Relaxed surfaces of Fe6PtCo (Pm-3)

Miller indices refer to the conventional cell with roughly a = 4.6 Å. A slab's termination, or an adsorbate's site, needn't be the most stable one. Unless it was free, the lattice is the bulk crystal's, which may come from another functional.

A (100) slab (3 Co, 18 Fe and 3 Pt atoms, net moment 58.4 μB), relaxed in r2SCAN with the first 8 atoms held:
24
Lattice="4.6333 0 0 0 4.6333 0 0 0 26.9788" pbc="T T F"
Fe 1.176 0 11.743
Fe 3.458 0 11.743
Co 2.317 2.317 11.743
Fe 0 2.317 12.884
Pt 0 0 14.06
Fe 2.317 1.176 14.06
Fe 2.317 3.458 14.06
Fe 0 2.317 15.236
Fe 1.18 0 7.226
Fe 3.453 0 7.226
Co 2.317 2.317 7.256
Fe 0 2.317 8.09
Pt 0 0 9.449
Fe 2.317 1.178 9.458
Fe 2.317 3.455 9.458
Fe 0 2.317 10.567
Co 2.317 2.317 16.341
Fe 1.164 0 16.386
Fe 3.469 0 16.386
Fe 0 2.317 17.543
Fe 2.317 1.174 18.562
Fe 2.317 3.459 18.562
Pt 0 0 18.786
Fe 0 2.317 19.836

A (100) slab (3 Co, 18 Fe and 3 Pt atoms, net moment 58.5 μB), relaxed in r2SCAN with the first 8 atoms held:
24
Lattice="4.6333 0 0 0 4.6333 0 0 0 26.9443" pbc="T T F"
Fe 0 2.317 11.743
Fe 1.176 0 12.884
Fe 3.458 0 12.884
Co 2.317 2.317 12.884
Fe 0 2.317 14.025
Pt 0 0 15.201
Fe 2.317 1.176 15.201
Fe 2.317 3.458 15.201
Fe 0 2.317 7.118
Co 2.317 2.317 8.241
Fe 1.168 0 8.27
Fe 3.465 0 8.27
Fe 0 2.317 9.351
Pt 0 0 10.578
Fe 2.317 1.178 10.572
Fe 2.317 3.455 10.572
Fe 0 2.317 16.427
Fe 1.17 0 17.486
Fe 3.463 0 17.486
Co 2.317 2.317 17.48
Fe 0 2.317 18.817
Fe 2.317 1.175 19.619
Fe 2.317 3.459 19.619
Pt 0 0 19.812

A (111) slab (8 Co, 48 Fe and 8 Pt atoms, net moment 158.1 μB), relaxed in r2SCAN:
64
Lattice="6.5525 0 0 0 11.3492 0 0 0 24.9202" pbc="T T F"
Co 0.028 0.013 7.41
Fe 0.965 8.808 7.849
Fe 3.845 0.44 7.86
Fe 1.729 2.098 7.866
Fe 4.219 3.003 7.907
Fe 0.51 6.182 7.883
Fe 5.113 7.84 7.896
Pt 6.545 3.797 8.414
Pt 3.286 9.442 8.419
Fe 1.649 0.085 9.119
Fe 5.694 1.348 9.105
Fe 2.531 4.24 9.066
Fe 4.844 5.746 9.061
Fe 2.384 7.034 9.086
Fe 5.828 9.922 9.116
Co 3.279 1.904 9.846
Co 6.55 7.553 9.836
Fe 4.916 3.793 10.446
Fe 0.82 5.185 10.449
Fe 4.087 8.036 10.445
Fe 0.803 2.383 10.469
Fe 1.664 9.464 10.467
Fe 4.096 10.864 10.463
Pt 3.273 5.677 11.114
Pt 0.005 11.347 11.148
Fe 2.473 0.466 11.776
Fe 4.921 1.915 11.777
Fe 2.435 3.311 11.783
Fe 5.754 6.13 11.788
Fe 1.635 7.586 11.787
Fe 5.716 8.965 11.781
Co 6.552 3.78 12.463
Co 3.277 9.461 12.458
Fe 0.804 1.425 13.144
Fe 4.113 4.276 13.139
Fe 1.641 5.655 13.133
Fe 4.074 7.111 13.132
Fe 0.841 9.929 13.137
Fe 4.908 11.326 13.143
Pt 3.272 1.894 13.772
Pt 0.003 7.564 13.806
Fe 5.733 2.376 14.457
Fe 1.612 3.777 14.454
Fe 5.741 5.205 14.475
Fe 2.457 8.056 14.471
Fe 4.912 9.447 14.474
Fe 2.473 10.858 14.451
Co 3.278 5.688 15.084
Co 6.55 11.336 15.074
Fe 4.135 0.543 15.815
Fe 1.628 1.807 15.801
Fe 4.001 3.319 15.804
Fe 0.892 6.206 15.834
Fe 4.984 7.495 15.859
Fe 0.745 9.001 15.854
Pt 6.543 3.798 16.501
Pt 3.284 9.443 16.506
Fe 4.716 5.4 17.024
Fe 2.766 7.058 17.037
Fe 5.609 10.238 17.013
Fe 5.984 1.452 17.06
Fe 2.312 4.433 17.071
Fe 1.548 11.143 17.055
Co 3.248 1.878 17.51

A (110) slab (8 Co, 48 Fe and 8 Pt atoms, net moment 157.6 μB), relaxed in r2SCAN:
64
Lattice="6.5525 0 0 0 9.2666 0 0 0 27.325" pbc="T T F"
Fe 5.078 5.71 7.428
Fe 5.078 8.19 7.428
Fe 2.352 6.95 7.928
Fe 0.905 4.658 7.958
Fe 0.905 9.242 7.958
Fe 2.166 2.317 8.067
Pt 3.281 0.058 8.66
Pt 3.281 4.576 8.66
Co 0.084 6.95 8.714
Co 6.547 2.317 8.798
Fe 5.796 0.031 9.553
Fe 4.02 2.317 9.626
Fe 5.796 4.602 9.553
Fe 4.091 6.95 9.551
Fe 1.639 1.175 10.437
Fe 1.639 3.458 10.437
Fe 1.669 5.8 10.386
Fe 1.669 8.1 10.386
Fe 4.084 0.002 11.193
Fe 5.688 2.317 11.198
Fe 4.084 4.632 11.193
Fe 5.718 6.95 11.185
Co 3.267 2.317 12.049
Pt 6.548 4.637 12.026
Co 3.291 6.95 11.994
Pt 6.548 9.263 12.026
Fe 2.475 4.634 12.828
Fe 0.84 6.95 12.845
Fe 2.475 9.266 12.828
Fe 0.817 2.317 12.871
Fe 4.919 1.176 13.666
Fe 4.919 3.457 13.666
Fe 4.909 5.809 13.659
Fe 4.909 8.091 13.659
Fe 0.801 0.001 14.497
Fe 2.436 2.317 14.48
Fe 0.801 4.632 14.497
Fe 2.459 6.95 14.454
Pt 3.281 0.004 15.299
Co 6.538 2.317 15.331
Pt 3.281 4.63 15.299
Co 0.009 6.95 15.276
Fe 4.11 2.317 16.14
Fe 5.744 4.635 16.132
Fe 4.141 6.95 16.127
Fe 5.744 9.265 16.132
Fe 1.607 1.166 16.938
Fe 1.607 3.467 16.938
Fe 1.637 5.808 16.888
Fe 1.637 8.092 16.888
Fe 5.809 6.95 17.699
Fe 5.737 2.317 17.774
Fe 4.032 4.665 17.772
Fe 4.032 9.235 17.772
Co 3.282 6.95 18.527
Co 3.192 2.317 18.611
Pt 6.548 4.691 18.665
Pt 6.548 9.209 18.665
Fe 1.11 6.95 19.258
Fe 2.371 0.025 19.367
Fe 0.924 2.317 19.397
Fe 2.371 4.608 19.367
Fe 4.751 1.076 19.897
Fe 4.751 3.557 19.897

A (210) slab (10 Co, 60 Fe and 10 Pt atoms, net moment 196.8 μB), relaxed in r2SCAN:
80
Lattice="9.2666 0 0 0 10.3604 0 0 0 24.5804" pbc="T T F"
Pt 0 10.337 7.221
Fe 0 4.175 7.738
Fe 4.633 4.237 7.673
Fe 2.393 0.44 8.121
Fe 6.874 0.44 8.121
Fe 2.309 5.518 8.119
Fe 6.957 5.518 8.119
Co 2.33 3.137 8.27
Co 6.937 3.137 8.27
Fe 1.186 8.407 8.388
Fe 3.448 8.421 8.382
Fe 5.818 8.421 8.382
Fe 8.081 8.407 8.388
Fe 0 2.099 8.657
Fe 4.633 2.213 8.667
Pt 0 6.26 9.073
Pt 4.633 6.276 9.058
Fe 4.633 0.017 9.548
Fe 0 0.017 9.783
Fe 2.329 1.527 10.161
Fe 6.938 1.527 10.161
Fe 1.17 4.156 10.243
Fe 3.463 4.173 10.249
Fe 5.803 4.173 10.249
Fe 8.097 4.156 10.243
Fe 2.313 6.712 10.195
Fe 6.954 6.712 10.195
Co 2.315 9.342 10.31
Co 6.952 9.342 10.31
Fe 4.633 8.351 10.747
Fe 0 8.314 10.791
Pt 4.633 2.072 11.232
Pt 0 2.087 11.264
Fe 4.633 6.204 11.736
Fe 0 6.184 11.761
Fe 1.172 0.004 12.312
Fe 8.094 0.004 12.312
Fe 2.318 2.615 12.304
Fe 6.948 2.615 12.304
Co 2.317 5.18 12.29
Co 6.95 5.18 12.29
Fe 2.315 7.745 12.276
Fe 6.952 7.745 12.276
Fe 3.461 10.357 12.268
Fe 5.805 10.357 12.268
Fe 0 4.157 12.844
Fe 4.633 4.177 12.819
Pt 0 8.288 13.348
Pt 4.633 8.273 13.316
Fe 0 2.009 13.833
Fe 4.633 2.046 13.79
Co 2.318 1.019 14.271
Co 6.948 1.019 14.271
Fe 1.17 6.187 14.332
Fe 3.464 6.205 14.338
Fe 5.803 6.205 14.338
Fe 8.097 6.187 14.332
Fe 2.32 3.648 14.386
Fe 6.946 3.648 14.386
Fe 2.305 8.833 14.42
Fe 6.962 8.833 14.42
Fe 4.633 10.344 14.797
Fe 0 10.343 15.033
Pt 0 4.085 15.522
Pt 4.633 4.1 15.507
Fe 0 8.148 15.914
Fe 4.633 8.262 15.923
Fe 1.185 1.939 16.198
Fe 8.081 1.939 16.198
Fe 3.448 1.953 16.192
Fe 5.819 1.953 16.192
Co 2.303 7.223 16.31
Co 6.963 7.223 16.31
Fe 2.324 4.842 16.461
Fe 6.943 4.842 16.461
Fe 2.24 9.92 16.459
Fe 7.026 9.92 16.459
Fe 4.633 6.186 16.843
Fe 0 6.124 16.908
Pt 4.633 0.023 17.36

A (211) slab (6 Co, 36 Fe and 6 Pt atoms, net moment 118.3 μB), relaxed in r2SCAN:
48
Lattice="6.5525 0 0 0 8.0251 0 0 0 24.6375" pbc="T T F"
Fe 2.298 3.701 7.252
Fe 4.562 7.367 7.265
Fe 4.757 4.607 7.515
Fe 1.303 0.426 7.596
Pt 6.521 2.725 7.607
Co 0.089 6.447 7.71
Fe 2.615 6.035 8.071
Fe 3.983 2.233 8.175
Fe 5.715 0.728 9.037
Fe 0.94 4.687 9.1
Pt 3.267 0.033 9.39
Fe 1.623 1.974 9.436
Fe 4.905 5.942 9.464
Co 3.286 4.037 9.567
Fe 0.772 7.36 9.941
Fe 5.734 3.353 9.98
Fe 4.123 2.012 10.905
Fe 2.478 6.051 10.933
Fe 1.642 3.318 11.347
Co 6.552 1.331 11.359
Pt 0.001 5.363 11.395
Fe 4.899 7.377 11.36
Fe 2.443 0.647 11.827
Fe 4.085 4.706 11.859
Fe 5.744 3.319 12.778
Fe 0.834 7.379 12.811
Pt 3.275 2.662 13.243
Fe 4.93 0.648 13.277
Fe 1.634 4.707 13.291
Co 3.277 6.694 13.279
Fe 0.798 1.974 13.705
Fe 5.705 6.014 13.733
Fe 2.504 0.666 14.696
Fe 4.095 4.672 14.658
Co 6.543 3.988 15.07
Fe 4.924 2.083 15.173
Fe 1.653 6.051 15.201
Pt 0.009 7.992 15.247
Fe 2.336 3.338 15.538
Fe 4.114 7.297 15.6
Fe 5.846 5.792 16.463
Fe 0.661 1.99 16.567
Co 3.188 1.578 16.928
Pt 3.307 5.3 17.031
Fe 1.973 7.599 17.042
Fe 5.072 3.418 17.122
Fe 5.267 0.658 17.373
Fe 0.978 4.324 17.385

A (201) slab (10 Co, 60 Fe and 10 Pt atoms, net moment 196.7 μB), relaxed in r2SCAN:
80
Lattice="4.6333 0 0 0 20.7208 0 0 0 24.5804" pbc="T T F"
Co 2.317 1.081 7.391
Fe 2.317 6.977 7.775
Fe 2.317 17.431 7.762
Fe 0 10.862 8.047
Fe 0 0.564 8.136
Fe 0 5.626 8.143
Pt 0 8.204 8.078
Fe 0 16.085 8.112
Pt 0 18.644 8.099
Fe 1.167 13.644 8.241
Fe 3.467 13.644 8.241
Fe 1.163 3.121 8.343
Fe 3.47 3.121 8.343
Fe 2.317 9.201 8.687
Fe 2.317 19.646 8.679
Co 2.317 5.135 9.206
Co 2.317 15.585 9.168
Fe 2.317 11.369 9.569
Fe 2.317 0.982 9.731
Fe 0 9.845 10.115
Pt 0 12.432 10.131
Fe 0 4.677 10.228
Fe 1.167 7.223 10.205
Fe 3.466 7.223 10.205
Fe 0 15.097 10.188
Fe 1.168 17.65 10.226
Fe 3.466 17.65 10.226
Fe 0 20.215 10.24
Pt 0 2.051 10.338
Fe 2.317 13.471 10.735
Fe 2.317 3.083 10.863
Co 2.317 9.328 11.173
Co 2.317 19.688 11.284
Fe 2.317 5.149 11.814
Fe 2.317 15.513 11.781
Fe 0 8.814 12.198
Fe 1.179 11.414 12.2
Fe 3.454 11.414 12.2
Pt 0 6.216 12.29
Fe 0 13.968 12.274
Pt 0 16.577 12.29
Fe 0 19.185 12.306
Fe 1.179 1.019 12.38
Fe 3.454 1.019 12.38
Fe 0 3.618 12.382
Fe 2.317 7.284 12.766
Fe 2.317 17.64 12.8
Co 2.317 13.465 13.296
Co 2.317 3.105 13.408
Fe 2.317 9.349 13.717
Fe 2.317 19.682 13.845
Pt 0 10.382 14.242
Fe 0 12.938 14.341
Pt 0 0 14.45
Fe 1.167 5.209 14.376
Fe 3.466 5.209 14.376
Fe 0 7.756 14.352
Fe 1.168 15.503 14.354
Fe 3.466 15.503 14.354
Fe 0 18.056 14.392
Fe 0 2.588 14.465
Fe 2.317 11.451 14.849
Fe 2.317 1.063 15.012
Co 2.317 7.297 15.374
Co 2.317 17.569 15.413
Fe 2.317 3.231 15.893
Fe 2.317 13.508 15.901
Fe 1.163 9.311 16.238
Fe 3.47 9.311 16.238
Fe 1.167 19.509 16.339
Fe 3.467 19.509 16.339
Fe 0 6.807 16.438
Fe 0 11.868 16.445
Fe 0 1.571 16.534
Pt 0 4.228 16.503
Pt 0 14.509 16.481
Fe 0 17.068 16.468
Fe 2.317 5.456 16.805
Fe 2.317 15.722 16.819
Co 2.317 11.351 17.189

A (312) slab (9 Co, 54 Fe and 9 Pt atoms, net moment 177.5 μB), relaxed in r2SCAN:
72
Lattice="8.0251 0 0 -2.675 10.0091 0 0 0 24.7363" pbc="T T F"
Fe 4.523 8.648 7.179
Fe 0.633 0.929 7.366
Pt 2.579 7.135 7.435
Fe 3.585 4.815 7.551
Fe 0.535 5.485 7.647
Fe 2.257 9.831 7.553
Co -1.318 7.211 7.672
Fe -0.635 2.917 7.803
Fe 4.579 2.492 8.269
Fe 6.005 4.736 8.435
Pt 2.757 0.741 8.565
Fe 2.013 3.283 8.557
Co 6.7 0.741 8.684
Fe 0.731 8.286 8.695
Fe 4.718 6.596 8.983
Fe -2.033 9.072 8.955
Fe 1.965 5.861 9.562
Fe 3.341 8.396 9.612
Fe 0.707 1.784 9.909
Pt -0.009 4.266 9.896
Co 3.98 4.295 9.893
Fe -0.624 6.818 9.889
Fe 4.714 0.165 10.225
Fe 5.961 2.655 10.156
Fe 3.329 1.972 10.803
Fe -0.633 9.498 10.817
Fe 7.395 0.375 11.147
Co 1.354 7.868 11.14
Pt 5.362 7.87 11.15
Fe 6.022 5.357 11.163
Fe 2.008 3.73 11.43
Fe 3.323 6.252 11.409
Fe -0.676 3.034 12.061
Fe 0.651 5.549 12.059
Fe 4.679 3.94 12.34
Co 1.338 1.43 12.368
Pt 5.35 1.43 12.368
Fe 3.346 8.929 12.396
Fe -0.651 7.32 12.677
Fe 0.676 9.835 12.676
Fe 4.702 6.617 13.327
Fe -2.008 9.139 13.306
Fe 3.306 2.484 13.59
Pt 2.663 4.999 13.586
Co 6.671 5.001 13.597
Fe 2.003 7.511 13.574
Fe 7.371 0.888 13.934
Fe 0.633 3.371 13.919
Fe 5.986 2.695 14.511
Fe 4.739 0.205 14.58
Fe 1.968 1.076 14.827
Fe 0.624 6.05 14.847
Pt 0.009 8.603 14.84
Co 4.045 8.574 14.844
Fe 4.684 4.473 15.125
Fe 6.06 7.008 15.174
Fe 2.033 3.797 15.781
Fe 3.308 6.273 15.753
Fe -0.731 4.583 16.042
Co 4 2.119 16.053
Pt -0.082 2.118 16.171
Fe -2.013 9.586 16.179
Fe 2.02 8.133 16.301
Fe 6.121 0.368 16.467
Fe 0.635 9.952 16.934
Co 1.318 5.658 17.064
Fe -0.535 7.384 17.089
Fe 5.768 3.037 17.183
Fe 4.44 8.053 17.185
Pt 5.446 5.734 17.301
Fe 2.042 1.93 17.371
Fe 3.502 4.221 17.557

A (321) slab (9 Co, 54 Fe and 9 Pt atoms, net moment 177.4 μB), relaxed in r2SCAN:
72
Lattice="8.0251 0 0 2.675 10.0091 0 0 0 24.7732" pbc="T T F"
Fe 3.059 8.041 7.237
Fe 5.035 5.44 7.427
Fe 7.521 1.407 7.496
Fe 8.746 6.707 7.538
Pt 5.336 9.341 7.504
Co 9.16 9.302 7.64
Fe 4.618 1.056 7.682
Fe 3.564 3.41 7.88
Fe 8.56 4.089 8.267
Fe 2.125 1.66 8.485
Fe 6.047 3.137 8.534
Pt 2.72 5.697 8.514
Fe 7.309 8.131 8.664
Co 6.82 5.672 8.778
Fe 4.632 7.364 8.989
Fe 3.375 9.842 9.078
Fe 5.935 0.594 9.592
Fe 10.037 8.067 9.627
Pt 8.019 2.162 9.902
Fe 4.753 4.572 9.909
Co 4.019 2.16 9.961
Fe 6.018 9.657 9.954
Fe 1.999 3.782 10.168
Fe 8.742 6.223 10.252
Fe 6.018 6.953 10.81
Fe 7.394 4.47 10.887
Fe 3.343 6.067 11.095
Pt 8.026 8.569 11.147
Fe 2.011 1.067 11.17
Co 4.017 8.572 11.154
Fe 7.353 0.196 11.471
Fe 6.019 2.669 11.484
Fe 4.69 0.907 12.074
Fe 3.31 3.415 12.05
Fe 8.664 2.523 12.412
Co 1.338 5.005 12.387
Pt 5.35 5.005 12.387
Fe 2.036 7.486 12.361
Fe 7.39 6.594 12.723
Fe 6.011 9.102 12.699
Fe 4.681 7.34 13.289
Fe 3.347 9.813 13.302
Pt 2.674 1.44 13.627
Co 6.684 1.438 13.619
Fe 8.69 8.943 13.603
Fe 7.357 3.942 13.678
Fe 3.306 5.539 13.887
Fe 4.682 3.056 13.964
Fe 1.958 3.786 14.521
Fe 8.701 6.227 14.605
Fe 4.682 0.352 14.819
Co 6.682 7.849 14.812
Fe 5.947 5.438 14.864
Pt 2.682 7.847 14.871
Fe 0.663 1.942 15.146
Fe 4.765 9.415 15.181
Fe 7.325 0.167 15.696
Fe 6.068 2.645 15.784
Co 3.88 4.337 15.995
Fe 3.391 1.878 16.11
Fe 4.653 6.872 16.24
Pt 7.98 4.312 16.259
Fe 8.575 8.349 16.289
Fe 2.14 5.92 16.507
Fe 7.136 6.599 16.893
Co 1.54 0.707 17.133
Fe 6.082 8.953 17.091
Fe 1.954 3.302 17.235
Pt 5.364 0.668 17.269
Fe 5.666 4.569 17.346
Fe 3.179 8.602 17.277
Fe 7.641 1.968 17.536

A (221) slab (7 Co, 42 Fe and 7 Pt atoms, net moment 138.5 μB), relaxed in r2SCAN with the first 20 atoms held:
56
Lattice="6.5525 0 0 3.2762 9.8287 0 0 0 24.6507" pbc="T T F"
Fe 4.914 3.839 10.602
Co 3.276 0 10.983
Fe 2.469 2.453 10.994
Fe 7.359 7.376 10.971
Fe 4.914 5.99 11.363
Fe 7.384 4.645 11.743
Pt 6.552 2.184 11.755
Fe 8.997 9.552 11.766
Fe 4.914 8.207 12.147
Fe 4.083 1.915 12.516
Co 3.276 4.368 12.527
Fe 2.469 6.821 12.539
Fe 1.638 0.53 12.907
Fe 5.721 4.091 13.311
Pt 6.552 6.552 13.299
Fe 7.384 9.014 13.288
Fe 1.638 2.746 13.691
Fe 5.746 1.361 14.083
Fe 4.083 6.284 14.06
Co 3.276 8.737 14.071
Fe 6.041 6.216 7.22
Pt 6.594 8.734 7.174
Fe 4.547 1.269 7.316
Fe 8.025 4.652 7.674
Fe 3.996 8.642 7.824
Fe 5.626 3.709 7.903
Co 6.761 1.219 8.052
Fe 8.167 6.95 8.367
Pt 3.279 3.228 8.586
Fe 4.153 5.762 8.618
Fe 2.592 0.792 8.711
Fe 8.227 9.235 9.078
Fe 5.691 7.928 9.399
Fe 7.298 3.062 9.468
Co 6.536 5.479 9.493
Fe 4.958 1.59 9.844
Fe 0.876 0.273 10.206
Fe 2.476 5.155 10.208
Pt 3.286 7.629 10.201
Fe 1.66 4.908 14.453
Pt 3.253 1.096 14.846
Fe 4.062 3.554 14.853
Fe 5.659 8.453 14.872
Fe 8.195 7.156 15.218
Co 6.607 3.245 15.612
Fe 5.829 5.701 15.61
Fe 0.816 0.749 15.704
Fe 8.266 9.362 15.901
Fe 2.304 2.905 16.439
Pt 3.281 5.519 16.409
Fe 3.89 7.982 16.423
Fe 4.955 1.773 16.68
Co 6.439 7.572 16.895
Fe 2.732 0.121 17.138
Fe 7.54 5.111 17.123
Fe 5.085 4.092 17.255
